Relaxed structures from a DFT study of the reaction CH3(g) + H* → CH4(g) (abstraction by a radical) at a surface Si atom on H-covered 3C-SiC(001)-2×1

They can include metastable forms and reference structures, such as a clean host or a free molecule. Learned potentials proposed many of the starting structures, and made any amorphous part.

A slab (C48H32Si64), relaxed in r2SCAN+rVV10 with the first 48 atoms held:
144
Lattice="12.311 0 0 0 12.311 0 0 0 25" pbc="T T F"
H 1.539 1.739 6
H 4.617 1.739 6
H 7.694 1.739 6
H 10.772 1.739 6
H 1.539 4.416 6
H 4.617 4.416 6
H 7.694 4.416 6
H 10.772 4.416 6
H 1.539 7.895 6
H 4.617 7.895 6
H 7.694 7.895 6
H 10.772 7.895 6
H 1.539 10.572 6
H 4.617 10.572 6
H 7.694 10.572 6
H 10.772 10.572 6
Si 1.539 1.21 7.393
Si 4.617 1.21 7.393
Si 7.694 1.21 7.393
Si 10.772 1.21 7.393
Si 1.539 4.946 7.393
Si 4.617 4.946 7.393
Si 7.694 4.946 7.393
Si 10.772 4.946 7.393
Si 1.539 7.365 7.393
Si 4.617 7.365 7.393
Si 7.694 7.365 7.393
Si 10.772 7.365 7.393
Si 1.539 11.101 7.393
Si 4.617 11.101 7.393
Si 7.694 11.101 7.393
Si 10.772 11.101 7.393
C 0 1.539 8.399
C 3.078 1.539 8.399
C 6.156 1.539 8.399
C 9.233 1.539 8.399
C 0 4.617 8.399
C 3.078 4.617 8.399
C 6.156 4.617 8.399
C 9.233 4.617 8.399
C 0 7.694 8.399
C 3.078 7.694 8.399
C 6.156 7.694 8.399
C 9.233 7.694 8.399
C 0 10.772 8.399
C 3.078 10.772 8.399
C 6.156 10.772 8.399
C 9.233 10.772 8.399
Si 3.09 0 9.527
Si 6.143 0 9.527
Si 9.245 0 9.527
Si 12.299 0 9.527
Si 3.089 3.078 9.456
Si 6.144 3.078 9.456
Si 9.245 3.078 9.456
Si 12.299 3.078 9.457
Si 3.09 6.155 9.527
Si 6.143 6.155 9.527
Si 9.246 6.156 9.527
Si 12.299 6.155 9.527
Si 3.089 9.233 9.457
Si 6.144 9.233 9.456
Si 9.245 9.233 9.456
Si 12.299 9.233 9.456
C 1.539 3.078 10.534
C 7.694 3.078 10.534
C 1.539 9.233 10.534
C 7.694 9.233 10.534
C 1.539 0 10.575
C 4.617 0 10.628
C 7.694 0 10.575
C 10.772 0 10.628
C 4.617 3.078 10.587
C 10.772 3.078 10.586
C 1.539 6.155 10.575
C 4.617 6.156 10.628
C 7.694 6.156 10.575
C 10.772 6.155 10.628
C 4.617 9.233 10.586
C 10.772 9.233 10.586
Si 1.539 1.552 11.623
Si 7.694 1.552 11.623
Si 1.539 4.603 11.623
Si 7.694 4.604 11.623
Si 1.539 7.707 11.623
Si 7.694 7.707 11.623
Si 1.539 10.759 11.623
Si 7.694 10.759 11.623
Si 4.617 1.551 11.717
Si 10.772 1.551 11.717
Si 4.617 4.604 11.717
Si 10.772 4.604 11.717
Si 4.617 7.707 11.717
Si 10.772 7.707 11.717
Si 4.617 10.76 11.717
Si 10.772 10.76 11.717
C 0.02 1.545 12.76
C 3.058 1.545 12.759
C 6.175 1.545 12.759
C 9.213 1.545 12.759
C 0.02 4.61 12.759
C 3.058 4.61 12.759
C 6.176 4.61 12.759
C 9.213 4.61 12.759
C 0.02 7.701 12.759
C 3.058 7.701 12.759
C 6.175 7.701 12.759
C 9.213 7.701 12.759
C 0.02 10.766 12.759
C 3.058 10.766 12.76
C 6.175 10.766 12.759
C 9.213 10.765 12.759
Si 0.348 0 13.789
Si 2.73 0 13.789
Si 6.504 0 13.789
Si 8.885 0 13.789
Si 0.348 3.078 13.805
Si 2.73 3.078 13.805
Si 6.503 3.078 13.805
Si 8.885 3.078 13.805
Si 0.348 6.156 13.789
Si 2.729 6.156 13.789
Si 6.504 6.156 13.789
Si 8.885 6.155 13.789
Si 0.348 9.233 13.805
Si 2.73 9.233 13.805
Si 6.504 9.233 13.805
Si 8.885 9.233 13.805
H 3.439 0.001 15.094
H 5.795 0.001 15.094
H 9.595 0 15.093
H 11.95 0 15.094
H 3.446 3.079 15.106
H 5.788 3.078 15.106
H 9.601 3.078 15.106
H 11.942 3.079 15.105
H 3.44 6.157 15.093
H 5.796 6.156 15.095
H 9.593 6.155 15.095
H 11.949 6.157 15.094
H 3.446 9.235 15.106
H 5.787 9.235 15.105
H 9.602 9.232 15.105
H 11.943 9.234 15.106

A slab (C48H31Si64, net moment 1 μB), relaxed in r2SCAN+rVV10 with the first 48 atoms held:
143
Lattice="12.311 0 0 0 12.311 0 0 0 25" pbc="T T F"
H 1.539 1.739 6
H 4.617 1.739 6
H 7.694 1.739 6
H 10.772 1.739 6
H 1.539 4.416 6
H 4.617 4.416 6
H 7.694 4.416 6
H 10.772 4.416 6
H 1.539 7.895 6
H 4.617 7.895 6
H 7.694 7.895 6
H 10.772 7.895 6
H 1.539 10.572 6
H 4.617 10.572 6
H 7.694 10.572 6
H 10.772 10.572 6
Si 1.539 1.21 7.393
Si 4.617 1.21 7.393
Si 7.694 1.21 7.393
Si 10.772 1.21 7.393
Si 1.539 4.946 7.393
Si 4.617 4.946 7.393
Si 7.694 4.946 7.393
Si 10.772 4.946 7.393
Si 1.539 7.365 7.393
Si 4.617 7.365 7.393
Si 7.694 7.365 7.393
Si 10.772 7.365 7.393
Si 1.539 11.101 7.393
Si 4.617 11.101 7.393
Si 7.694 11.101 7.393
Si 10.772 11.101 7.393
C 0 1.539 8.399
C 3.078 1.539 8.399
C 6.156 1.539 8.399
C 9.233 1.539 8.399
C 0 4.617 8.399
C 3.078 4.617 8.399
C 6.156 4.617 8.399
C 9.233 4.617 8.399
C 0 7.694 8.399
C 3.078 7.694 8.399
C 6.156 7.694 8.399
C 9.233 7.694 8.399
C 0 10.772 8.399
C 3.078 10.772 8.399
C 6.156 10.772 8.399
C 9.233 10.772 8.399
Si 3.09 0 9.526
Si 6.144 0 9.526
Si 9.245 0 9.527
Si 12.299 0 9.527
Si 3.089 3.077 9.456
Si 6.145 3.078 9.457
Si 9.245 3.078 9.458
Si 12.299 3.078 9.457
Si 3.089 6.156 9.525
Si 6.143 6.156 9.526
Si 9.245 6.156 9.527
Si 12.299 6.156 9.527
Si 3.089 9.234 9.456
Si 6.145 9.233 9.457
Si 9.245 9.233 9.458
Si 12.299 9.233 9.457
C 1.539 3.078 10.534
C 7.695 3.079 10.536
C 1.539 9.233 10.534
C 7.695 9.232 10.536
C 1.539 0 10.575
C 4.616 0 10.627
C 7.695 0 10.575
C 10.772 0 10.628
C 4.616 3.076 10.584
C 10.773 3.079 10.588
C 1.539 6.155 10.574
C 4.616 6.156 10.625
C 7.694 6.155 10.576
C 10.772 6.156 10.63
C 4.616 9.235 10.584
C 10.773 9.232 10.588
Si 1.539 1.552 11.623
Si 7.694 1.552 11.623
Si 1.54 4.604 11.622
Si 7.693 4.608 11.628
Si 1.539 7.707 11.622
Si 7.693 7.703 11.628
Si 1.539 10.759 11.623
Si 7.694 10.759 11.623
Si 4.617 1.551 11.716
Si 10.772 1.552 11.719
Si 4.615 4.602 11.711
Si 10.774 4.605 11.721
Si 4.615 7.709 11.711
Si 10.774 7.706 11.721
Si 4.617 10.76 11.716
Si 10.772 10.76 11.719
C 0.02 1.546 12.76
C 3.058 1.545 12.759
C 6.175 1.544 12.758
C 9.213 1.545 12.76
C 0.024 4.612 12.763
C 3.059 4.609 12.755
C 6.168 4.606 12.756
C 9.214 4.609 12.764
C 0.024 7.699 12.763
C 3.059 7.702 12.755
C 6.168 7.705 12.756
C 9.214 7.703 12.764
C 0.02 10.765 12.76
C 3.058 10.766 12.759
C 6.175 10.767 12.758
C 9.213 10.766 12.76
Si 0.349 0 13.789
Si 2.73 0 13.789
Si 6.503 0 13.788
Si 8.884 0 13.789
Si 0.351 3.078 13.806
Si 2.732 3.078 13.803
Si 6.5 3.076 13.805
Si 8.882 3.075 13.807
Si 0.359 6.155 13.795
Si 2.752 6.155 13.786
Si 6.499 6.156 13.789
Si 8.888 6.156 13.788
Si 0.351 9.233 13.806
Si 2.731 9.233 13.803
Si 6.5 9.236 13.805
Si 8.882 9.236 13.807
H 3.44 0 15.094
H 5.793 0 15.093
H 9.593 0 15.095
H 11.951 0 15.095
H 3.449 3.081 15.103
H 5.785 3.071 15.106
H 9.597 3.074 15.109
H 11.945 3.078 15.107
H 3.514 6.156 15.067
H 9.582 6.156 15.1
H 11.958 6.155 15.099
H 3.449 9.23 15.103
H 5.785 9.24 15.106
H 9.597 9.237 15.109
H 11.945 9.233 15.107
